Relaxed structures: amorphous SiO2/HfO2 with an oxide layer of 75% Pm and 25% Ga

Each slab has the added oxide between SiO2 below and HfO2 above. Learned potentials melted, quenched and relaxed it. DFT then relaxed only its middle, for up to 12 steps.

A slab (Ga2Hf24O108Pm6Si24), relaxed in r2SCAN:
164
Lattice="10.5 0 0 0 10.5 0 0 0 30" pbc="T T F"
O 2.996 5.014 5.437
O 5.366 3.873 5.838
O 5.246 6.572 5.778
Si 4.455 5.193 6.14
O 0.257 4.085 6.402
O 7.318 8.254 6.373
Si 1.819 4.564 6.505
O 7.016 1.911 6.577
O 10.146 8.079 6.727
Si 5.887 7.631 6.863
O 3.101 0.407 6.958
O 2.465 3.141 7.026
Si 5.922 2.995 7.098
O 4.772 8.794 7.116
O 1.563 6.036 7.168
Si 8.675 8.676 7.21
O 8.685 10.321 7.259
O 2.119 8.527 7.545
Si 8.118 1.306 7.611
Si 0.922 7.451 7.607
Si 3.167 1.871 7.706
O 9.255 2.443 7.722
Si 3.418 9.474 7.691
O 4.248 5.209 7.798
O 4.739 2.2 7.854
Si 10.026 3.853 7.855
O 6.521 4.073 8.189
O 6.17 6.789 8.236
O 9.201 5.213 8.256
O 8.483 7.932 8.636
Si 5.619 5.339 8.709
O 7.323 1.287 9.026
O 0.644 3.569 9.009
O 0.328 7.123 9.101
O 2.486 1.594 9.162
Si 9.276 6.598 9.155
O 3.622 9.763 9.294
Si 2.538 0.22 10.008
O 1.087 9.989 10.056
O 2.482 5.267 10.151
O 7.499 9.486 10.209
O 5.118 5.424 10.258
Si 1.173 4.311 10.391
Si 7.163 0.548 10.482
O 8.34 6.616 10.514
O 5.634 0.64 10.944
Si 8.114 8.2 10.945
O 10.427 5.191 10.988
Si 3.737 5.667 11.133
O 9.734 8.492 11.295
O 3.044 0.388 11.511
O 1.661 3.209 11.49
Si 0.515 9.516 11.493
O 8.111 1.076 11.708
O 3.62 7.166 11.761
Si 4.483 0.918 12.039
O 4.301 2.525 12.072
O 0.081 0.348 12.269
Ga 10.421 6.412 12.332
O 7.274 8.096 12.33
O 1.566 8.682 12.341
Si 2.908 3.268 12.543
O 3.604 4.749 12.468
Si 9.141 0.716 12.947
Si 2.541 7.521 12.982
O 1.501 6.285 13.146
O 4.737 0.434 13.516
O 9.28 6.98 13.599
O 8.725 9.773 13.641
Si 8.227 8.213 13.655
O 9.46 1.845 14.02
O 2.53 2.64 13.968
O 3.196 8.001 14.359
Pm 4.972 2.752 14.93
O 7.289 8.066 14.945
Pm 5.369 9.354 14.979
O 6.509 0.995 15.397
Pm 0.969 1.492 15.357
O 6.495 4.319 15.619
O 3.616 4.821 15.654
Pm 8.606 4.25 15.805
O 2.007 10.008 16.007
O 1.249 3.49 16.519
Hf 2.38 8.151 16.517
O 9.387 2.125 16.648
Si 2.335 4.711 16.632
O 1.503 6.134 16.581
O 8.63 6.344 16.597
O 4.52 8.015 16.585
O 9.272 9.682 16.631
Ga 8.193 8.139 16.713
Hf 7.848 0.659 16.781
O 4.458 2.692 17.011
Pm 5.235 5.582 17.15
O 6.676 9.362 17.147
O 0.793 8.168 17.935
O 3.079 4.788 18.162
O 6.656 1.376 18.28
O 8.713 4.092 18.285
Pm 10.218 6.066 18.36
O 3.21 8.186 18.462
Hf 5.07 9.024 18.505
Hf 10.064 2.479 18.601
O 8.802 8.009 18.619
O 4.076 0.467 18.712
O 8.93 0.685 18.707
O 0.999 0.967 18.728
Hf 4.989 2.395 18.823
Hf 10.233 9.6 18.837
O 5.93 4.307 18.907
O 6.016 7.274 18.971
O 0.739 3.859 19.329
Hf 2.565 0.538 20.038
Hf 7.557 4.096 20.048
O 6.394 9.614 20.017
Hf 2.424 4.55 20.086
Hf 7.539 7.856 20.14
Hf 7.504 0.784 20.162
O 1.115 6.209 20.159
Hf 2.336 7.768 20.192
O 3.375 2.555 20.332
O 1.166 9.468 20.288
O 8.447 5.96 20.448
O 6.344 2.415 20.548
O 8.962 2.534 20.47
O 3.642 6.107 20.638
O 8.922 9.521 20.619
O 3.712 9.416 20.66
O 2.472 0.781 22.248
O 7.723 0.781 22.238
O 2.473 4.26 22.247
O 7.723 4.258 22.239
O 2.485 7.77 22.244
O 7.736 7.77 22.234
O 5.001 0.771 22.443
O 10.253 0.772 22.444
O 5.002 4.265 22.443
O 10.253 4.265 22.445
O 5.012 7.769 22.431
O 10.263 7.768 22.435
Hf 3.884 2.519 22.734
Hf 9.136 2.518 22.728
Hf 3.897 6.018 22.725
Hf 9.149 6.016 22.721
Hf 3.896 9.519 22.727
Hf 9.149 9.518 22.719
Hf 1.226 0.769 23.835
Hf 6.479 0.77 23.826
Hf 1.228 4.265 23.834
Hf 6.48 4.265 23.827
Hf 1.234 7.767 23.828
Hf 6.486 7.768 23.819
O 2.522 2.52 24.216
O 7.773 2.519 24.207
O 2.531 6.017 24.198
O 5.341 6.023 24.248
O 7.781 6.017 24.189
O 2.53 9.521 24.199
O 5.342 9.516 24.249
O 7.781 9.521 24.188
O 0.079 2.518 24.257
O 5.331 2.519 24.256
O 0.089 6.021 24.252
O 0.089 9.515 24.25

A slab (Ga2Hf24O108Pm6Si24), relaxed in r2SCAN:
164
Lattice="10.5 0 0 0 10.5 0 0 0 29" pbc="T T F"
O 10.183 8.895 5.087
O 0.717 1.18 5.31
O 10.373 3.712 5.436
O 9.416 6.224 5.358
O 7.665 4.291 5.708
O 4.187 0.811 5.805
Si 0.645 10.102 5.782
O 5.076 3.48 5.85
Si 9.2 7.764 5.853
O 7.568 8.087 5.907
O 2.205 9.547 5.938
O 2.51 2.918 5.987
Si 9.216 4.729 6.012
Si 0.905 2.618 6.113
O 4.89 8.663 6.26
Si 3.995 2.358 6.379
O 5.842 6.102 6.417
Si 6.223 4.49 6.456
Si 3.746 9.859 6.479
Si 6.169 7.696 6.716
O 10.27 10.38 7.116
O 9.73 7.758 7.388
O 9.373 4.705 7.642
O 0.59 2.769 7.733
O 4.166 2.169 7.999
O 6.368 3.982 7.983
Si 9.988 9.17 8.129
O 3.679 10.112 8.099
O 6.127 0.39 8.28
O 6.428 7.874 8.339
Si 10.389 3.931 8.655
O 0.977 9.071 8.749
Si 4.596 0.791 8.761
O 8.571 9.499 8.806
O 4.678 5.936 8.94
O 8.215 1.56 9.07
Si 7.467 0.131 9.201
Si 5.683 4.665 9.3
O 1.04 4.74 9.536
Si 5.749 7.047 9.555
O 9.379 3.65 9.89
O 5.049 3.519 10.228
O 6.634 5.751 10.209
O 4.446 0.281 10.299
Si 8.996 2.185 10.328
O 2.979 8.406 10.326
Si 1.417 8.753 10.264
O 10.326 1.302 10.603
O 0.221 7.773 10.747
O 5.408 8.127 10.673
O 7.175 10.375 10.806
Si 4.232 9.27 10.991
Si 1.391 4.746 11.144
O 3.018 4.83 11.331
O 1.327 9.949 11.331
Si 4.124 3.626 11.586
O 8.104 2.113 11.669
O 3.244 2.268 11.808
Si 0.213 0.413 11.897
O 0.935 3.385 11.909
O 0.645 5.789 12.136
Si 7.785 0.586 12.152
Si 10.28 7.161 12.189
O 9.28 10.328 12.445
O 8.706 7.032 12.451
O 4.149 9.494 12.525
Si 1.94 2.463 12.779
O 5.09 3.911 12.818
Pm 6.674 5.769 12.997
O 0.991 1.171 13.111
O 0.28 8.122 13.441
O 7.085 0.512 13.561
O 7.715 3.993 13.692
O 6.075 8.095 14.004
O 2.453 2.965 14.198
Pm 8.409 8.71 14.308
Ga 4.505 9.31 14.304
Pm 6.031 2.536 14.611
O 2.46 9.325 14.596
Si 1.333 8.172 14.779
O 4.601 0.598 14.88
O 1.765 6.64 14.962
O 5.091 5.554 15.087
O 7.87 6.446 15.058
Pm 9.153 4.571 15.252
Pm 2.879 4.814 15.529
Pm 2.653 0.979 15.697
Hf 6.054 7.135 15.846
O 0.329 8.714 15.957
O 4.447 8.422 16.057
O 7.605 3.204 16.23
O 0.646 3.559 16.239
O 7.466 8.815 16.257
O 4.092 2.889 16.456
O 9.315 4.937 17.82
O 2.334 7.49 17.839
O 2.482 10.15 17.773
O 5.973 7.458 17.892
O 2.484 4.591 18.003
O 5.862 4.868 17.956
O 9.346 7.608 17.978
Hf 0.601 8.664 18.04
Hf 4.074 8.69 18.045
O 9.451 10.113 17.963
Hf 7.603 3.693 18.135
O 5.781 9.983 18.054
Hf 0.471 3.576 18.191
Hf 7.681 8.876 18.209
Hf 4.337 3.471 18.34
O 6.188 2.409 18.731
O 9.147 2.527 18.746
O 1.018 1.802 18.98
O 3.831 1.825 19.334
Hf 2.38 6.142 19.448
Ga 2.398 0.588 19.534
Hf 9.655 0.778 19.502
Hf 5.904 6.203 19.527
Hf 9.35 6.247 19.487
Hf 5.642 0.7 19.551
O 4.124 7.262 19.589
O 0.648 7.267 19.651
O 7.612 7.407 19.776
O 0.599 4.762 19.9
O 7.643 4.824 19.947
O 0.744 9.953 19.915
O 7.662 10.341 19.881
O 4.17 4.761 19.991
O 4.013 9.914 19.966
O 2.384 0.692 21.615
O 5.883 0.689 21.616
O 9.39 0.694 21.617
O 2.382 5.941 21.614
O 5.887 5.938 21.611
O 9.394 5.943 21.615
O 2.38 3.414 21.812
O 5.883 3.411 21.808
O 9.384 3.414 21.808
O 2.385 8.664 21.815
O 5.884 8.661 21.809
O 9.386 8.664 21.814
Hf 0.633 4.531 22.098
Hf 4.131 4.526 22.094
Hf 7.632 4.526 22.096
Hf 0.635 9.779 22.101
Hf 4.133 9.777 22.1
Hf 7.633 9.776 22.101
Hf 2.38 1.941 23.201
Hf 5.88 1.94 23.2
Hf 9.383 1.943 23.201
Hf 2.384 7.19 23.201
Hf 5.884 7.188 23.198
Hf 9.387 7.192 23.203
O 0.634 0.649 23.574
O 4.132 0.644 23.573
O 7.629 0.645 23.572
O 0.63 3.091 23.627
O 4.132 3.086 23.622
O 7.632 3.087 23.623
O 0.634 5.897 23.574
O 4.135 5.893 23.567
O 7.634 5.895 23.567
O 0.636 8.34 23.631
O 4.136 8.334 23.625
O 7.632 8.336 23.626

A slab (Ga2Hf24O108Pm6Si24), relaxed in r2SCAN:
164
Lattice="10.5 0 0 0 10.5 0 0 0 29" pbc="T T F"
O 1.71 0.561 5.162
O 2.025 3.406 5.289
O 9.518 6.581 5.541
O 8.828 3.955 5.6
O 2.77 6.049 5.551
O 10.242 9.147 5.635
O 4.935 7.755 5.664
O 2.35 8.626 5.669
Si 1.447 2 5.882
O 10.325 1.927 6.005
Si 1.227 9.735 6.005
O 7.623 1.511 6.11
Si 3.375 7.465 6.12
O 7.717 8.217 6.216
Si 2.111 4.739 6.265
Si 9.323 7.994 6.324
Si 8.882 2.516 6.377
Si 9.522 5.212 6.384
Si 6.15 8.318 6.636
O 5.924 9.937 6.728
O 0.576 4.932 6.763
Si 6.875 0.625 7.276
O 2.175 1.933 7.34
O 3.033 4.495 7.561
O 1.116 10.161 7.594
O 3.365 7.484 7.745
O 8.635 5.38 7.751
O 9.944 7.774 7.83
O 8.842 2.826 7.975
O 5.944 7.46 8.016
O 8.086 10.448 8.121
O 5.98 1.523 8.268
Si 1.67 0.915 8.492
Si 8.258 4.146 8.727
Si 4.543 7.228 8.834
O 6.67 3.954 8.95
O 3.323 0.672 9.051
Si 3.265 4.514 9.121
Si 4.632 1.693 9.215
O 4.003 3.156 9.358
Si 9.947 7.749 9.414
O 4.186 5.806 9.525
Si 7.897 9.724 9.617
O 0.755 1.405 9.675
O 8.419 8.174 9.726
O 1.858 4.625 9.936
O 0.188 6.435 9.979
O 4.125 8.295 10.018
O 6.347 9.653 10.053
O 9.295 4.343 10.151
O 0.361 8.92 10.232
O 5.293 1.687 10.747
Si 0.381 4.802 10.662
O 8.762 10.436 10.798
Si 5.335 8.827 11.016
Si 1.113 1.738 11.253
O 5.995 7.369 11.412
O 2.659 1.787 11.539
O 0.344 3.162 11.489
Pm 1.944 7.33 11.502
Si 10.069 9.751 11.5
O 5.587 4.508 11.621
Si 5.874 2.907 11.71
O 7.425 2.549 12.042
O 0.441 0.493 12.059
Ga 8.873 3.662 12.062
O 4.697 9.752 12.145
O 0.658 5.456 12.183
Si 5.404 6.03 12.166
Ga 4.002 0.961 12.437
O 3.81 6.307 12.398
O 8.162 5.279 12.595
O 9.962 8.612 12.613
O 5.151 2.335 13.101
O 2.238 8.514 13.397
O 6.03 6.187 13.7
O 9.487 3.176 13.768
Si 7.549 5.569 14.045
O 3.098 0.647 14.066
O 2.226 3.28 14.142
Hf 0.618 4.293 14.148
Pm 7.277 2.005 14.505
Si 2.747 9.63 14.495
Pm 3.597 6.699 14.668
Pm 10.326 7.996 14.732
O 1.342 6.178 14.78
O 8.535 6.526 14.93
O 7.312 4.294 15.064
O 8.347 10.462 15.08
O 4.073 8.94 15.169
Hf 3.593 2.664 15.438
O 4.397 4.612 15.438
O 1.425 9.644 15.491
O 5.212 1.605 15.586
O 0.305 4.047 16.179
O 2.794 1.325 16.967
O 7.246 1.497 17.026
Pm 8.331 5.176 16.972
O 6.337 6.572 17.043
Pm 5.054 10.261 16.967
Hf 8.564 10.452 16.965
O 10.278 1.125 17.213
O 10.371 6.341 17.235
O 3.107 6.458 17.17
Hf 4.88 5.207 17.322
O 10.019 8.974 17.293
Hf 1.469 5.074 17.43
O 3.328 3.771 17.476
O 3.11 9.295 17.517
Hf 1.335 10.183 17.486
O 7.13 9.203 17.669
O 6.222 3.98 17.986
O 8.669 3.543 18.608
Hf 3.013 2.261 18.756
Hf 6.906 2.331 18.77
Hf 10.166 2.303 18.814
O 1.262 3.561 18.817
Hf 10.286 7.547 18.788
Hf 6.513 7.637 18.767
Hf 3.176 7.792 18.821
O 4.936 1.436 19.031
O 8.391 6.681 19.134
O 1.338 8.814 19.081
O 4.934 8.797 19.054
O 4.841 6.22 19.236
O 1.434 6.263 19.249
O 1.464 0.991 19.255
O 8.501 0.982 19.298
O 3.173 2.208 20.917
O 6.673 2.215 20.923
O 10.167 2.212 20.911
O 3.182 7.456 20.913
O 6.688 7.463 20.916
O 10.172 7.458 20.908
O 3.178 4.929 21.113
O 6.677 4.936 21.119
O 10.177 4.929 21.109
O 3.18 10.181 21.105
O 6.678 10.185 21.112
O 10.175 10.184 21.102
Hf 1.426 0.796 21.39
Hf 4.928 0.799 21.403
Hf 8.426 0.803 21.397
Hf 1.427 6.042 21.395
Hf 4.928 6.047 21.402
Hf 8.43 6.051 21.398
Hf 3.174 3.458 22.505
Hf 6.675 3.465 22.509
Hf 10.173 3.459 22.501
Hf 3.179 8.71 22.495
Hf 6.683 8.713 22.501
Hf 10.178 8.712 22.491
O 1.418 2.162 22.866
O 4.921 2.165 22.879
O 8.426 2.17 22.875
O 1.425 4.606 22.929
O 4.922 4.608 22.933
O 8.427 4.613 22.93
O 1.427 7.415 22.861
O 4.933 7.416 22.872
O 8.438 7.419 22.873
O 1.429 9.856 22.916
O 4.928 9.856 22.925
O 8.431 9.863 22.923

A slab (Ga2Hf24O108Pm6Si24), relaxed in r2SCAN:
164
Lattice="10.5 0 0 0 10.5 0 0 0 29" pbc="T T F"
O 8.546 9.016 5.035
O 9.991 1.163 5.232
O 8.214 6.169 5.265
O 1.482 3.083 5.661
O 9.409 3.753 5.678
Si 7.879 7.685 5.799
Si 9.007 10.452 5.787
O 6.736 4.058 5.861
O 2.165 5.665 5.944
O 7.59 0.715 6.004
Si 10.462 2.546 6.021
O 6.249 7.796 5.954
Si 8.198 4.75 6.108
O 3.49 7.952 6.248
O 4.088 3.887 6.281
Si 2.477 4.132 6.429
O 5.176 10.099 6.47
Si 4.969 8.501 6.692
Si 2.273 7.023 6.842
Si 5.566 3.624 6.909
O 0.841 7.789 6.891
Si 6.334 0.602 7.022
O 9.816 9.944 7.112
O 5.664 2.043 7.222
O 8.616 7.689 7.236
O 10.492 2.224 7.604
Si 10.016 8.405 7.613
O 8.33 4.993 7.725
O 2.137 4.033 8.014
O 5.89 4.426 8.308
O 4.992 8.235 8.281
O 6.987 0.029 8.387
O 2.608 6.528 8.367
Si 7.31 4.896 8.989
Si 0 1.729 9.114
Si 3.642 7.647 9.133
O 10.326 8.091 9.147
O 0.981 0.446 9.306
O 2.711 8.954 9.503
O 8.998 1.417 9.581
Si 2.125 3.62 9.598
Si 7.827 0.306 9.735
O 7.282 6.301 9.806
O 3.234 2.47 10.036
O 0.647 2.948 9.988
O 7.582 3.755 10.105
O 8.551 9.504 10.3
Si 1.753 9.962 10.328
O 4.151 7.046 10.52
O 2.297 4.847 10.601
Si 9.772 8.512 10.6
O 6.745 0.717 10.827
Ga 3.847 5.394 11.347
O 0.6 9.233 11.255
O 2.734 0.261 11.358
O 5.298 4.338 11.442
Si 7.586 6.747 11.395
Si 3.33 1.809 11.548
O 9.146 7.313 11.451
Si 6.872 4.057 11.564
O 6.487 7.73 11.969
O 4.825 1.62 12.178
O 7.689 5.307 12.179
Si 6.435 1.271 12.295
O 7.155 2.735 12.464
O 2.542 2.668 12.636
Pm 4.448 8.416 12.585
O 3.499 6.165 12.958
Pm 0.456 3.408 13.279
O 6.702 0.349 13.551
O 2.207 8.073 13.929
O 3.798 10.352 14.017
O 1.042 5.573 14.165
Si 2.466 6.504 14.2
O 5.206 8.326 14.735
O 0.813 2.019 14.808
Pm 4.782 2.238 14.771
O 9.407 4.384 14.854
Pm 1.465 10.107 14.937
O 7.098 5.888 15
O 7.181 2.315 15.241
Si 4.471 9.645 15.316
Si 10.382 5.553 15.453
O 3.175 6.002 15.526
Hf 7.658 0.37 15.655
Ga 6.58 7.415 15.709
O 9.611 10.452 15.731
O 9.846 7.007 15.766
O 7.696 8.823 15.821
Hf 7.449 4.187 15.879
O 5.438 0.254 16.058
O 5.345 4.048 16.085
O 3.25 1.791 16.266
O 3.305 9.447 16.388
O 0.579 4.859 16.75
O 0.965 8.945 16.706
Pm 1.202 2.547 17.005
Hf 9.497 8.633 16.974
Hf 4.289 5.44 17.115
O 5.575 6.978 17.185
O 7.505 0.497 17.64
O 8.087 4.096 17.706
Hf 4.133 0.672 17.844
O 2.713 4.118 17.925
O 2.036 0.538 18.148
O 2.932 6.886 18.076
O 8.186 7.614 18.192
Hf 2.269 8.739 18.248
Hf 1.335 5.682 18.565
O 0.377 7.492 18.649
O 4.28 9.372 18.763
O 9.842 9.976 18.903
O 4.637 2.141 18.954
O 10.006 2.16 19.094
O 4.892 5.188 19.088
Pm 5.694 7.518 19.399
Hf 8.135 0.366 19.459
O 10.095 5.238 19.55
Hf 8.665 3.76 19.559
Hf 0.888 0.648 19.81
Hf 3.682 3.728 19.751
Hf 9.155 7.053 19.771
O 1.787 9.336 20.139
O 2.101 2.236 20.199
O 7.529 2.184 20.177
O 2.286 5.314 20.217
O 7.633 5.715 20.165
O 7.36 9.132 20.18
O 3.574 0.398 21.809
O 8.826 0.4 21.818
O 3.573 3.902 21.811
O 8.823 3.903 21.818
O 3.575 7.4 21.81
O 8.826 7.399 21.817
O 1.047 0.405 22.009
O 6.299 0.407 22.009
O 1.045 3.904 22.006
O 6.298 3.906 22.009
O 1.048 7.404 22.008
O 6.299 7.406 22.011
Hf 2.161 2.156 22.294
Hf 7.413 2.156 22.301
Hf 2.162 5.654 22.294
Hf 7.413 5.655 22.303
Hf 2.163 9.154 22.295
Hf 7.414 9.156 22.302
Hf 4.826 0.404 23.395
Hf 10.079 0.404 23.401
Hf 4.826 3.904 23.395
Hf 10.079 3.904 23.4
Hf 4.826 7.404 23.396
Hf 10.078 7.404 23.4
O 0.724 2.155 23.822
O 3.531 2.153 23.765
O 5.972 2.155 23.823
O 8.783 2.156 23.774
O 0.726 5.653 23.821
O 3.533 5.656 23.766
O 5.973 5.654 23.823
O 8.784 5.656 23.776
O 0.725 9.156 23.821
O 3.533 9.152 23.767
O 5.973 9.157 23.822
O 8.785 9.152 23.775

A slab (Ga2Hf24O108Pm6Si24), relaxed in r2SCAN:
164
Lattice="10.5 0 0 0 10.5 0 0 0 29" pbc="T T F"
O 1.194 2.421 5.055
O 9.444 0.815 5.414
O 1.853 4.984 5.437
O 3.773 2.955 5.48
O 1.628 7.661 5.532
O 5.391 8.342 5.689
O 7.312 9.922 5.713
O 5.031 0.62 5.829
Si 2.246 3.444 5.772
O 3.962 6.274 5.759
O 1.341 10.381 5.833
Si 0.433 1.247 5.876
O 9.752 8.802 6.003
Si 2.404 6.354 6.127
O 6.418 5.698 6.26
Si 0.856 8.887 6.271
Si 5.823 9.786 6.302
Si 8.786 10.09 6.266
Si 4.861 2.137 6.387
O 6.269 3.005 6.399
Si 5.295 6.881 6.402
Si 6.443 4.4 7.252
O 0.125 1.775 7.38
O 2.088 3.343 7.371
O 2.34 6.485 7.756
O 4.353 1.982 7.938
O 1.108 8.76 7.868
O 5.719 9.681 7.931
O 8.699 10.322 7.881
O 5.27 7.155 8.004
O 5.158 4.375 8.247
O 7.704 4.504 8.283
Si 0.986 2.712 8.36
Si 1.553 7.498 8.77
Si 5.941 8.342 8.86
O 0.121 3.906 9.007
Si 4.897 2.981 9.061
O 7.513 8.322 9.209
Si 8.516 9.615 9.334
O 6.288 2.212 9.395
O 1.644 1.835 9.54
O 0.448 6.579 9.463
Si 7.699 4.446 9.93
Si 10.451 5.168 10.04
O 2.431 8.081 10.013
O 7.953 0.344 10.216
O 5.046 8.685 10.153
O 9.8 9.039 10.155
O 8.888 5.431 10.35
O 4.203 3.354 10.449
O 6.305 4.944 10.528
Si 7.196 1.692 10.598
O 8.241 2.998 10.676
O 3.106 0.007 10.754
Si 3.592 8.948 10.789
Si 1.951 1.119 10.978
O 3.712 5.835 11.124
Si 4.807 4.705 11.231
O 0.456 0.454 11.39
O 0.629 4.819 11.463
Si 10.254 9.486 11.674
O 6.374 1.432 11.949
O 2.02 2.19 12.154
Pm 10.378 2.804 12.302
O 3.653 8.435 12.313
Pm 2.021 6.565 12.427
O 8.923 9.755 12.549
O 0.72 8.557 12.566
O 5.25 4.434 12.751
O 6.703 8.305 12.881
Si 6.72 1.465 13.549
O 8.19 2.213 13.58
Ga 5.011 8.422 13.593
Si 7.85 9.184 13.649
O 3.501 6.414 14.143
O 7.042 0.002 14.186
O 5.59 2.159 14.395
O 10.1 3.387 14.47
Hf 5.302 5.249 14.511
O 0.846 6.02 14.619
O 10.016 0.771 14.771
O 4.331 9.664 14.771
Si 9.158 2.094 14.949
O 8.664 8.48 14.881
O 5.566 7.309 15.137
Pm 0.467 9.279 15.111
O 6.944 4.893 15.492
O 3.983 4.279 15.602
Ga 10.367 4.789 15.614
Pm 3.946 1.959 15.786
Hf 2.513 5.784 15.841
O 2.06 0.447 15.966
O 2.153 7.903 16.173
O 8.39 2.407 16.292
O 1.52 3.996 16.267
Hf 4.213 8.468 16.321
Pm 7.465 7.22 16.606
O 9.149 5.347 16.828
Hf 7.271 3.844 17.207
O 3.841 6.554 17.332
O 5.652 2.606 17.464
O 5.758 8.783 17.53
O 0.471 9.279 17.679
Hf 1.674 0.474 17.878
O 0.454 2.129 17.877
O 1.29 5.807 17.944
O 6.495 5.62 17.978
O 3.25 9.498 18.102
O 3.093 1.945 18.173
Hf 1.776 3.749 18.28
Hf 1.994 7.655 18.369
O 8.666 7.817 18.526
O 8.476 3.622 18.872
O 3.523 4.246 19.099
Pm 9.565 5.763 19.137
O 8.616 0.439 19.181
Hf 4.903 5.834 19.232
Hf 4.798 2.45 19.295
Hf 9.632 2.1 19.408
Hf 4.897 9.105 19.369
Hf 9.693 9.291 19.352
O 3.493 7.474 19.65
O 0.702 0.415 19.831
O 5.473 0.535 19.761
O 0.543 3.892 19.829
O 0.574 7.638 19.828
O 5.88 4.013 19.903
O 6.003 7.499 19.906
O 4.662 2.25 21.492
O 9.912 2.251 21.49
O 4.66 5.753 21.49
O 9.91 5.753 21.489
O 4.66 9.25 21.489
O 9.911 9.253 21.488
O 1.94 2.244 21.686
O 7.189 2.245 21.687
O 1.939 5.742 21.686
O 7.189 5.743 21.688
O 1.939 9.244 21.686
O 7.189 9.244 21.685
Hf 0.826 0.494 21.975
Hf 6.076 0.493 21.974
Hf 0.826 3.994 21.974
Hf 6.077 3.995 21.975
Hf 0.827 7.494 21.972
Hf 6.076 7.494 21.974
Hf 3.412 2.243 23.076
Hf 8.663 2.244 23.076
Hf 3.411 5.743 23.075
Hf 8.663 5.744 23.074
Hf 3.412 9.242 23.074
Hf 8.662 9.244 23.075
O 4.708 0.495 23.446
O 9.958 0.499 23.448
O 4.707 3.998 23.447
O 9.958 3.999 23.444
O 4.707 7.498 23.447
O 9.958 7.499 23.445
O 2.267 0.493 23.5
O 7.517 0.494 23.499
O 2.266 3.993 23.5
O 7.517 3.994 23.503
O 2.267 7.492 23.498
O 7.518 7.494 23.5

A slab (Ga2Hf24O108Pm6Si24), relaxed in r2SCAN:
164
Lattice="10.5 0 0 0 10.5 0 0 0 29" pbc="T T F"
O 4.05 3.231 5.182
O 6.595 4.036 5.254
O 1.349 4.02 5.434
O 7.47 6.649 5.445
O 6.12 1.372 5.591
O 5.039 7.69 5.6
O 3.249 5.728 5.665
Si 5.555 2.891 5.767
O 6.96 9.418 5.802
Si 2.902 4.169 5.915
O 9.084 4.483 5.853
Si 7.578 5.099 6.019
Si 6.583 7.89 6.081
O 8.576 0.774 6.273
Si 0.034 3.964 6.419
Si 3.808 7.034 6.429
Si 7.029 0.372 6.528
O 2.605 8.134 6.539
O 0.008 2.388 6.807
O 0.534 10.145 6.771
Si 9.966 0.881 7.083
O 5.448 2.96 7.373
Si 1.488 8.949 7.424
O 2.979 3.756 7.506
O 0.316 5.029 7.61
O 6.995 5.216 7.554
O 6.71 7.757 7.706
O 4.504 6.445 7.803
O 0.514 7.755 7.98
O 6.599 0.377 8.152
Si 4.164 3.02 8.33
Si 6.077 6.374 8.273
O 2.411 9.719 8.51
O 9.461 0.794 8.613
Si 0.559 6.25 8.621
O 3.743 1.508 8.738
O 2.091 6.023 9.173
Si 3.37 0.094 9.482
O 4.761 9.727 9.616
Si 6.199 10.444 9.619
O 4.051 4.01 9.667
O 10.014 6.011 9.816
O 6.155 6.28 9.853
Si 9.936 0.741 10.132
Si 2.904 5.061 10.218
O 0.689 1.662 10.414
O 7.232 9.429 10.383
O 9.986 9.597 10.354
O 6.119 1.351 10.455
O 2.916 0.229 11.027
O 8.661 1.203 11.012
Si 8.656 9.033 11.049
O 1.72 4.37 11.109
O 8.543 7.442 11.264
O 3.547 6.09 11.362
Si 9.737 6.33 11.356
Si 7.234 1.687 11.562
Ga 1.002 2.848 11.776
Pm 5.748 6.95 11.899
O 7.398 3.233 11.966
O 0.532 6.917 12.147
O 9.028 5.19 12.217
Si 2.337 0.474 12.538
O 8.827 9.497 12.619
Ga 2.233 6.172 12.695
O 0.988 10.191 12.83
O 6.875 0.814 12.885
O 2.246 2.067 12.872
O 10.02 2.854 12.867
Si 8.696 3.758 12.852
O 6.356 8.814 13.336
Si 7.518 9.894 13.485
O 5.745 5.529 13.565
O 2.798 7.776 13.618
O 3.395 10.417 13.701
Pm 0.179 8.425 13.933
O 1.981 5.07 14.036
O 4.761 2.448 14.283
O 8.146 3.668 14.368
Si 3.011 9.07 14.592
Hf 5.998 3.918 14.735
O 9.003 7.325 14.9
O 7.992 10.456 14.916
Pm 2.696 3.329 15.056
Pm 5.487 0.477 15.175
O 4.317 9.002 15.49
O 1.679 9.108 15.534
Pm 9.06 1.954 15.675
O 4.538 4.594 15.856
Pm 4.802 6.803 15.877
O 7.12 5.63 15.979
Si 7.949 7.069 16.015
O 0.787 2.289 16.121
O 6.703 2.252 16.169
O 6.776 8.206 16.178
O 3.041 3.003 17.495
O 0.434 7.236 17.53
O 3.232 7.403 17.491
O 2.947 0.037 17.649
O 5.683 0.094 17.604
O 8.354 7.018 17.644
O 0.333 10.417 17.598
O 8.476 3.448 17.674
O 8.16 0.159 17.805
Hf 1.621 1.562 17.811
Hf 1.615 8.749 17.796
Hf 7.14 5.128 18.002
Hf 6.913 8.951 18.101
Hf 6.806 1.827 18.206
O 5.715 6.563 18.17
O 5.82 3.76 18.416
O 0.17 1.898 19.196
Hf 3.987 3.371 19.212
Hf 9.843 7.002 19.163
Hf 4.093 7.1 19.247
Hf 4.205 10.492 19.229
O 0.209 5.183 19.335
Hf 9.603 10.493 19.252
Hf 9.614 3.592 19.384
O 5.408 8.811 19.404
O 5.296 1.682 19.529
O 0.271 8.798 19.521
O 2.791 1.703 19.735
O 3.32 5.246 19.683
O 8.135 5.266 19.715
O 2.866 8.776 19.683
O 8.215 8.794 19.654
O 8.149 1.813 19.778
O 4.077 0.017 21.397
O 9.326 0.018 21.39
O 4.074 3.513 21.398
O 9.324 3.515 21.392
O 4.072 7.011 21.391
O 9.322 7.013 21.386
O 1.547 0.016 21.591
O 6.794 0.013 21.587
O 1.544 3.514 21.591
O 6.793 3.512 21.59
O 1.541 7.014 21.58
O 6.792 7.013 21.58
Hf 2.661 1.766 21.881
Hf 7.91 1.763 21.875
Hf 2.658 5.266 21.875
Hf 7.908 5.264 21.869
Hf 2.658 8.763 21.873
Hf 7.908 8.763 21.867
Hf 0.071 0.013 22.978
Hf 5.322 0.011 22.982
Hf 0.069 3.514 22.98
Hf 5.322 3.512 22.983
Hf 0.069 7.013 22.972
Hf 5.321 7.011 22.975
O 9.271 5.269 23.348
O 4.024 8.762 23.347
O 9.273 8.765 23.343
O 1.215 1.764 23.405
O 4.024 1.766 23.361
O 6.467 1.76 23.401
O 9.272 1.766 23.352
O 1.214 5.267 23.399
O 4.022 5.267 23.352
O 6.466 5.264 23.397
O 1.216 8.761 23.397
O 6.467 8.759 23.397
